Relaxed structures from a DFT study of Ga on Ge's site at the 90° Shockley partial in Ge (Fd-3m)

They can include metastable forms and reference structures, such as a clean host or a free molecule. Learned potentials proposed many of the starting structures, and made any amorphous part.

The defect in the dipole's cell (GaGe575, charge -1), relaxed in r2SCAN:
576
Lattice="19.6782 -19.7375 0.0104 21.9969 19.7375 -0.0297 0 0 16.0607" pbc="T T T"
Ge 20.502 -16.854 0.015
Ge 22.784 -16.016 0.014
Ge 15.732 -13.565 0.012
Ge 22.694 -13.558 0.01
Ge 18.05 -12.737 0.014
Ge 24.973 -12.691 0.007
Ge 11.011 -10.292 0.016
Ge 18.02 -10.27 0.01
Ge 24.948 -10.248 0.003
Ge 20.342 -9.45 0.007
Ge 20.375 -6.988 0.008
Ge 27.269 -6.988 -0.006
Ge 15.734 -6.157 0.002
Ge 22.697 -6.163 0.003
Ge 29.574 -6.179 0.017
Ge 8.611 -6.144 0.009
Ge 15.838 -3.688 0.002
Ge 22.809 -3.705 0.004
Ge 29.594 -3.732 0.022
Ge 3.826 -2.876 0.021
Ge 18.21 -2.878 0.001
Ge 25.127 -2.859 -0.006
Ge 18.527 -0.426 0.009
Ge 1.125 0.416 0.032
Ge 20.862 0.414 -0.011
Ge 35.519 2.82 0.005
Ge 7.672 2.919 -0.005
Ge 21.161 2.867 0.001
Ge 14.36 3.018 0.016
Ge 30.604 3.599 0.042
Ge 23.51 3.695 -0.001
Ge 37.821 3.706 -0.004
Ge 16.663 3.763 0.003
Ge 30.657 6.093 0.015
Ge 16.723 6.199 0.006
Ge 23.614 6.158 -0.002
Ge 32.999 6.942 -0.01
Ge 19.029 7.004 -0.002
Ge 25.955 6.973 0.001
Ge 25.981 9.442 -0.003
Ge 12.158 9.457 -0.014
Ge 19.048 9.452 0.001
Ge 14.458 10.255 0.023
Ge 21.351 10.28 -0.007
Ge 28.315 10.259 0.009
Ge 21.313 12.738 -0.009
Ge 28.289 12.738 -0.005
Ge 16.717 13.507 -0.016
Ge 23.618 13.565 -0.011
Ge 23.52 16.026 -0.013
Ge 18.89 16.835 -0.015
Ge 3.492 -0.412 0.082
Ge 7.949 0.45 0.072
Ge 14.43 12.688 0.057
Ge 31.91 -2.982 0.152
Ge 13.925 0.64 0.274
Ge 32.47 -0.638 0.683
Ge 11.605 0.649 1.304
Ge 34.783 -0.631 1.721
Ge 11.043 3.001 1.841
Ge 12.198 -6.082 1.943
Ge 12.235 -3.576 1.875
Ge 28.796 -0.437 1.939
Ge 24.35 0.391 1.913
Ge 8.716 7.069 1.937
Ge 17.043 -16.853 2.022
Ge 19.337 -16.014 2.024
Ge 19.233 -13.556 2.018
Ge 26.124 -13.525 1.999
Ge 14.502 -12.795 2.019
Ge 21.536 -12.73 2.015
Ge 14.502 -10.298 2.011
Ge 21.503 -10.273 2.011
Ge 28.376 -10.246 1.982
Ge 16.84 -9.463 2.02
Ge 30.69 -9.492 2.001
Ge 9.838 -9.436 2.026
Ge 23.806 -9.436 2.012
Ge 30.679 -7.073 2.007
Ge 16.877 -6.982 2.022
Ge 23.837 -6.984 2.01
Ge 9.844 -6.926 2.013
Ge 19.222 -6.168 2.017
Ge 26.145 -6.16 2.002
Ge 5.032 -3.688 2.034
Ge 19.332 -3.701 2.021
Ge 26.241 -3.707 1.997
Ge 35.216 -3.019 2.008
Ge 21.681 -2.873 2.007
Ge 7.354 -2.826 2.043
Ge 14.68 -2.816 1.987
Ge 21.976 -0.417 1.993
Ge 17.495 0.422 2.038
Ge 39.364 0.419 1.987
Ge 24.674 2.849 1.99
Ge 4.263 2.888 2.014
Ge 17.723 2.879 2.015
Ge 34.162 3.528 2.001
Ge 20.046 3.702 2.009
Ge 27.068 3.652 1.97
Ge 6.508 3.77 1.98
Ge 13.273 3.897 1.997
Ge 27.126 6.129 2.003
Ge 34.158 6.051 1.992
Ge 20.149 6.16 2.006
Ge 13.3 6.302 2.01
Ge 29.489 6.922 2.037
Ge 15.61 7.033 2.013
Ge 22.47 6.992 2.003
Ge 29.507 9.425 2.016
Ge 15.611 9.461 2.025
Ge 22.5 9.454 2.004
Ge 17.904 10.28 2.008
Ge 24.821 10.281 2.002
Ge 17.863 12.724 2.006
Ge 24.793 12.748 2
Ge 20.15 13.555 2
Ge 27.114 13.581 2.003
Ge 20.048 16.006 1.991
Ge 22.327 16.848 1.992
Ge 22.013 19.31 2.002
Ge 32.967 -6.278 2.101
Ge 28.554 -2.895 2.054
Ge 15.18 -0.385 2.084
Ge 4.667 0.436 2.088
Ge 31.702 2.755 2.109
Ge 32.948 -3.854 2.159
Ge 7.082 -0.355 2.196
Ge 31.085 0.348 2.425
Ge 11.741 -0.357 3.608
Ge 35.754 0.35 3.825
Ge 11.13 -2.765 3.91
Ge 38.169 -0.438 3.935
Ge 27.682 0.366 3.933
Ge 9.887 3.855 3.861
Ge 9.873 6.278 3.921
Ge 20.511 -16.85 4.031
Ge 22.79 -16.008 4.032
Ge 15.725 -13.584 4.021
Ge 22.69 -13.558 4.023
Ge 18.046 -12.75 4.023
Ge 24.977 -12.726 4.017
Ge 11.005 -10.305 4.028
Ge 18.022 -10.283 4.021
Ge 24.939 -10.283 4.015
Ge 20.343 -9.459 4.019
Ge 27.231 -9.464 3.998
Ge 13.333 -9.429 4.009
Ge 20.379 -6.996 4.018
Ge 27.234 -7.037 4.007
Ge 13.351 -6.924 3.986
Ge 29.546 -6.312 4.017
Ge 22.699 -6.163 4.016
Ge 8.681 -6.055 4.031
Ge 15.714 -6.13 4.027
Ge 29.568 -3.91 4.024
Ge 36.33 -3.772 4.042
Ge 22.807 -3.706 4.011
Ge 15.791 -3.648 4.034
Ge 8.669 -3.533 4.024
Ge 3.797 -2.886 4.031
Ge 18.186 -2.864 4.029
Ge 25.13 -2.88 4.003
Ge 3.473 -0.422 4.037
Ge 25.358 -0.422 3.974
Ge 1.146 0.425 4.011
Ge 20.875 0.413 4.032
Ge 28.158 2.805 4.026
Ge 35.483 2.823 3.979
Ge 14.296 2.907 3.981
Ge 21.172 2.869 4.013
Ge 7.621 3.017 4.014
Ge 16.609 3.709 4.017
Ge 23.524 3.692 3.995
Ge 37.805 3.684 3.99
Ge 16.7 6.163 4.019
Ge 23.625 6.162 4.005
Ge 32.995 6.921 4.011
Ge 19.011 6.981 4.012
Ge 25.967 6.986 4.003
Ge 12.161 7.071 4.014
Ge 19.037 9.433 4.01
Ge 12.152 9.49 4.02
Ge 26 9.463 4.007
Ge 14.466 10.244 4.04
Ge 21.34 10.269 4.011
Ge 28.34 10.296 4.013
Ge 21.304 12.727 4.008
Ge 28.336 12.793 4.006
Ge 16.716 13.523 4.024
Ge 23.606 13.554 4.005
Ge 23.5 16.012 3.999
Ge 18.897 16.848 3.998
Ge 18.503 -0.41 4.087
Ge 14.036 0.445 4.063
Ge 30.603 3.568 4.146
Ge 30.642 6.075 4.079
Ge 14.446 12.666 4.074
Ge 31.794 -3.005 4.183
Ge 8.049 0.628 4.3
Ge 31.244 -0.649 4.723
Ge 10.359 0.64 5.342
Ge 28.924 -0.643 5.753
Ge 39.346 0.41 5.942
Ge 10.922 2.981 5.87
Ge 17.015 -16.864 6.033
Ge 19.318 -16.028 6.037
Ge 19.222 -13.567 6.035
Ge 26.122 -13.51 6.039
Ge 14.55 -12.743 6.028
Ge 21.527 -12.741 6.033
Ge 14.526 -10.264 6.014
Ge 21.493 -10.284 6.03
Ge 28.385 -10.258 6
Ge 23.796 -9.456 6.022
Ge 30.686 -9.466 6.039
Ge 9.836 -9.445 6.037
Ge 16.859 -9.447 6.026
Ge 16.892 -6.977 6.022
Ge 23.818 -7.007 6.024
Ge 30.68 -7.046 6.047
Ge 9.843 -6.939 6.034
Ge 19.234 -6.166 6.024
Ge 26.124 -6.201 6.017
Ge 12.191 -6.091 6.01
Ge 26.185 -3.764 6.018
Ge 5.013 -3.709 6.028
Ge 19.346 -3.704 6.023
Ge 12.221 -3.588 5.985
Ge 28.49 -3.022 6.006
Ge 21.694 -2.873 6.021
Ge 35.168 -2.922 6.028
Ge 7.315 -2.822 6.02
Ge 34.892 -0.452 5.953
Ge 21.99 -0.42 6.032
Ge 24.327 0.419 6.007
Ge 4.269 2.901 6.028
Ge 17.708 2.872 6.028
Ge 24.638 2.873 6.019
Ge 13.233 3.741 5.997
Ge 20.042 3.695 6.017
Ge 27.012 3.682 6.015
Ge 34.31 3.661 6.026
Ge 6.519 3.793 6.043
Ge 34.228 6.138 6.014
Ge 13.268 6.186 6.005
Ge 20.145 6.158 6.019
Ge 27.109 6.153 6.02
Ge 8.732 7.047 5.956
Ge 15.575 6.987 6.027
Ge 22.47 6.981 6.014
Ge 15.594 9.427 6.043
Ge 22.499 9.444 6.016
Ge 29.496 9.449 6.029
Ge 17.896 10.246 6.019
Ge 24.819 10.269 6.015
Ge 17.867 12.689 6.015
Ge 24.786 12.735 6.011
Ge 20.146 13.556 6.013
Ge 27.105 13.562 6.012
Ge 20.055 16.014 6.009
Ge 22.336 16.853 6.008
Ge 22.034 19.32 5.982
Ge 32.978 -6.269 6.088
Ge 32.951 -3.847 6.14
Ge 14.633 -2.815 6.067
Ge 6.802 -0.384 6.129
Ge 4.498 0.433 6.068
Ge 17.322 0.428 6.095
Ge 31.987 2.795 6.137
Ge 29.464 6.96 6.052
Ge 14.895 -0.347 6.203
Ge 32.614 0.382 6.44
Ge 10.227 -0.39 7.62
Ge 27.954 0.34 7.848
Ge 10.85 -2.803 7.916
Ge 36.038 0.379 7.927
Ge 9.889 3.841 7.912
Ge 20.503 -16.854 8.046
Ge 22.784 -16.016 8.044
Ge 15.733 -13.565 8.043
Ge 22.694 -13.558 8.04
Ge 18.052 -12.736 8.044
Ge 24.974 -12.692 8.037
Ge 11.006 -10.299 8.047
Ge 18.022 -10.268 8.04
Ge 24.948 -10.249 8.034
Ge 13.343 -9.455 8.024
Ge 20.344 -9.448 8.038
Ge 27.25 -9.432 8.008
Ge 13.377 -6.966 8.001
Ge 20.377 -6.985 8.038
Ge 27.269 -6.992 8.025
Ge 15.732 -6.159 8.032
Ge 22.702 -6.161 8.034
Ge 29.578 -6.193 8.048
Ge 8.611 -6.144 8.04
Ge 36.322 -3.797 8.01
Ge 8.526 -3.668 8.028
Ge 15.835 -3.689 8.032
Ge 22.809 -3.698 8.034
Ge 18.209 -2.879 8.032
Ge 25.143 -2.876 8.025
Ge 18.525 -0.426 8.039
Ge 25.525 -0.43 7.957
Ge 38.341 -0.435 7.987
Ge 20.861 0.416 8.019
Ge 28.206 2.809 7.986
Ge 35.523 2.818 8.035
Ge 7.672 2.918 8.025
Ge 21.156 2.869 8.031
Ge 14.359 3.018 8.046
Ge 23.505 3.698 8.03
Ge 37.824 3.706 8.027
Ge 16.662 3.763 8.033
Ge 30.647 6.085 8.044
Ge 16.722 6.2 8.036
Ge 23.611 6.161 8.029
Ge 9.865 6.263 7.965
Ge 32.996 6.932 8.02
Ge 12.166 7.032 8.008
Ge 19.028 7.005 8.028
Ge 25.953 6.972 8.031
Ge 25.981 9.443 8.028
Ge 12.161 9.452 8.016
Ge 19.047 9.453 8.031
Ge 21.35 10.281 8.023
Ge 28.314 10.259 8.04
Ge 21.313 12.739 8.021
Ge 28.288 12.738 8.026
Ge 16.719 13.505 8.014
Ge 23.616 13.568 8.019
Ge 23.519 16.028 8.017
Ge 18.893 16.834 8.015
Ge 29.61 -3.747 8.056
Ge 3.826 -2.875 8.051
Ge 3.492 -0.412 8.112
Ge 1.125 0.416 8.062
Ge 7.949 0.45 8.102
Ge 30.619 3.581 8.07
Ge 14.46 10.251 8.052
Ge 14.433 12.683 8.085
Ge 31.922 -2.987 8.182
Ge 13.922 0.64 8.304
Ge 32.484 -0.645 8.713
Ge 11.603 0.649 9.334
Ge 34.792 -0.634 9.756
Ge 12.233 -3.577 9.905
Ge 11.043 3.001 9.871
Ge 19.234 -13.556 10.049
Ge 26.124 -13.526 10.029
Ge 14.502 -12.796 10.049
Ge 21.536 -12.73 10.045
Ge 14.501 -10.299 10.041
Ge 21.504 -10.272 10.042
Ge 28.377 -10.248 10.013
Ge 16.84 -9.463 10.05
Ge 30.692 -9.499 10.031
Ge 23.807 -9.436 10.043
Ge 30.684 -7.081 10.038
Ge 23.836 -6.984 10.042
Ge 9.843 -6.928 10.043
Ge 19.222 -6.169 10.048
Ge 26.147 -6.165 10.034
Ge 12.197 -6.083 9.973
Ge 26.239 -3.712 10.038
Ge 35.221 -3.023 10.039
Ge 21.681 -2.874 10.04
Ge 14.678 -2.817 10.017
Ge 21.973 -0.418 10.021
Ge 28.803 -0.447 9.986
Ge 24.35 0.403 9.974
Ge 39.366 0.42 10.018
Ge 4.263 2.888 10.045
Ge 17.721 2.88 10.045
Ge 24.662 2.858 10.025
Ge 34.167 3.527 10.031
Ge 27.058 3.64 10.025
Ge 20.044 3.703 10.041
Ge 6.508 3.77 10.011
Ge 13.273 3.896 10.028
Ge 27.127 6.124 10.028
Ge 34.157 6.05 10.024
Ge 20.147 6.161 10.036
Ge 13.3 6.301 10.042
Ge 15.61 7.033 10.045
Ge 22.468 6.992 10.036
Ge 8.716 7.068 9.967
Ge 29.506 9.423 10.045
Ge 22.499 9.455 10.034
Ge 17.904 10.279 10.039
Ge 24.819 10.283 10.031
Ge 17.863 12.723 10.037
Ge 24.792 12.749 10.029
Ge 20.15 13.555 10.031
Ge 27.113 13.581 10.033
Ge 20.049 16.006 10.023
Ge 22.327 16.848 10.023
Ge 22.014 19.311 10.033
Ge 17.044 -16.853 10.053
Ge 19.338 -16.014 10.055
Ge 9.837 -9.438 10.056
Ge 16.876 -6.983 10.052
Ge 32.971 -6.285 10.13
Ge 5.031 -3.687 10.064
Ge 19.331 -3.701 10.051
Ge 28.553 -2.911 10.074
Ge 7.354 -2.826 10.074
Ge 15.177 -0.386 10.113
Ge 4.667 0.436 10.119
Ge 17.491 0.422 10.067
Ge 31.706 2.759 10.146
Ge 29.49 6.918 10.07
Ge 15.611 9.46 10.056
Ge 32.956 -3.863 10.19
Ge 7.082 -0.355 10.227
Ge 31.101 0.349 10.441
Ge 11.741 -0.357 11.638
Ge 11.13 -2.765 11.94
Ge 35.756 0.35 11.861
Ge 9.887 3.855 11.892
Ge 24.977 -12.726 12.047
Ge 24.939 -10.283 12.046
Ge 20.343 -9.459 12.05
Ge 27.232 -9.463 12.028
Ge 13.333 -9.43 12.04
Ge 20.379 -6.996 12.049
Ge 27.235 -7.036 12.041
Ge 13.351 -6.924 12.016
Ge 29.547 -6.311 12.04
Ge 22.699 -6.163 12.048
Ge 22.806 -3.706 12.044
Ge 25.128 -2.88 12.043
Ge 25.357 -0.422 12.026
Ge 38.17 -0.438 11.967
Ge 1.147 0.425 12.042
Ge 27.683 0.359 11.979
Ge 35.482 2.822 12.013
Ge 14.295 2.906 12.012
Ge 21.171 2.869 12.044
Ge 7.621 3.017 12.045
Ge 16.608 3.709 12.048
Ge 23.523 3.692 12.039
Ge 37.805 3.684 12.021
Ge 23.625 6.162 12.036
Ge 9.873 6.278 11.952
Ge 32.994 6.92 12.043
Ge 19.011 6.981 12.043
Ge 25.967 6.985 12.03
Ge 12.161 7.071 12.045
Ge 19.037 9.433 12.041
Ge 25.999 9.463 12.031
Ge 21.34 10.269 12.042
Ge 28.34 10.295 12.043
Ge 21.304 12.727 12.039
Ge 28.336 12.792 12.035
Ge 23.606 13.554 12.036
Ge 23.5 16.012 12.03
Ge 18.898 16.847 12.029
Ge 20.512 -16.849 12.062
Ge 22.79 -16.008 12.062
Ge 15.725 -13.584 12.052
Ge 22.69 -13.558 12.054
Ge 18.046 -12.75 12.054
Ge 11.005 -10.306 12.059
Ge 18.022 -10.283 12.052
Ge 8.681 -6.055 12.061
Ge 15.713 -6.131 12.057
Ge 29.571 -3.909 12.057
Ge 36.331 -3.773 12.076
Ge 15.79 -3.648 12.064
Ge 8.669 -3.533 12.054
Ge 3.797 -2.887 12.062
Ge 18.185 -2.864 12.059
Ge 3.473 -0.422 12.068
Ge 18.5 -0.41 12.114
Ge 14.035 0.445 12.093
Ge 20.872 0.414 12.062
Ge 28.155 2.8 12.076
Ge 30.641 6.073 12.113
Ge 16.7 6.163 12.05
Ge 12.152 9.49 12.053
Ge 14.466 10.244 12.072
Ge 14.446 12.666 12.107
Ge 16.717 13.522 12.055
Ge 31.8 -3.01 12.205
Ge 30.6 3.566 12.183
Ge 8.049 0.628 12.331
Ge 31.225 -0.663 12.736
Ge 10.359 0.64 13.372
Ge 28.948 -0.618 13.803
Ge 10.922 2.982 13.901
Ge 14.526 -10.264 14.045
Ge 28.384 -10.257 14.031
Ge 26.125 -6.194 14.048
Ge 12.192 -6.09 14.04
Ge 12.222 -3.587 14.015
Ge 28.49 -2.996 14.02
Ge 34.885 -0.451 13.985
Ge 39.346 0.41 13.973
Ge 13.233 3.741 14.028
Ge 20.043 3.694 14.05
Ge 34.227 6.138 14.046
Ge 13.268 6.187 14.037
Ge 20.146 6.157 14.05
Ge 27.107 6.157 14.045
Ge 8.732 7.049 13.987
Ge 22.472 6.98 14.046
Ge 22.499 9.444 14.046
Ge 24.821 10.266 14.044
Ge 17.867 12.689 14.047
Ge 24.787 12.733 14.04
Ge 20.146 13.556 14.044
Ge 27.106 13.561 14.042
Ge 20.055 16.014 14.041
Ge 22.336 16.852 14.039
Ge 22.034 19.32 14.013
Ge 17.014 -16.864 14.064
Ge 19.317 -16.028 14.067
Ge 19.222 -13.567 14.065
Ge 26.123 -13.509 14.069
Ge 14.549 -12.743 14.058
Ge 21.527 -12.741 14.063
Ge 21.493 -10.284 14.061
Ge 23.796 -9.454 14.053
Ge 30.684 -9.459 14.068
Ge 9.836 -9.443 14.068
Ge 16.859 -9.447 14.056
Ge 16.892 -6.977 14.053
Ge 23.82 -7.006 14.056
Ge 30.676 -7.038 14.078
Ge 9.843 -6.938 14.064
Ge 32.975 -6.265 14.119
Ge 19.233 -6.166 14.055
Ge 26.189 -3.757 14.057
Ge 5.013 -3.71 14.058
Ge 19.346 -3.704 14.053
Ge 21.692 -2.872 14.054
Ge 35.165 -2.92 14.059
Ge 7.315 -2.822 14.05
Ge 14.634 -2.815 14.098
Ge 21.987 -0.419 14.058
Ge 4.499 0.433 14.099
Ge 17.323 0.427 14.126
Ge 24.322 0.407 14.064
Ge 4.269 2.901 14.059
Ge 17.709 2.872 14.058
Ge 24.649 2.864 14.054
Ge 27.021 3.692 14.069
Ge 34.303 3.66 14.057
Ge 6.519 3.794 14.073
Ge 15.575 6.988 14.059
Ge 29.463 6.962 14.085
Ge 15.594 9.428 14.076
Ge 29.497 9.45 14.059
Ge 17.896 10.246 14.05
Ge 32.947 -3.843 14.172
Ge 6.802 -0.384 14.16
Ge 14.896 -0.347 14.233
Ge 31.979 2.798 14.177
Ge 32.6 0.379 14.455
Ge 10.228 -0.389 15.651
Ge 10.851 -2.802 15.946
Ga 27.975 0.349 15.869
Ge 9.889 3.843 15.942
Ge 27.249 -9.428 16.039
Ge 13.38 -6.963 16.031
Ge 36.318 -3.795 16.041
Ge 25.568 -0.433 15.985
Ge 38.337 -0.435 16.017
Ge 36.034 0.381 15.956
Ge 28.219 2.789 16.017
Ge 9.865 6.264 15.996
Ge 12.165 7.037 16.039
Ge 13.346 -9.451 16.055
Ge 8.527 -3.667 16.059
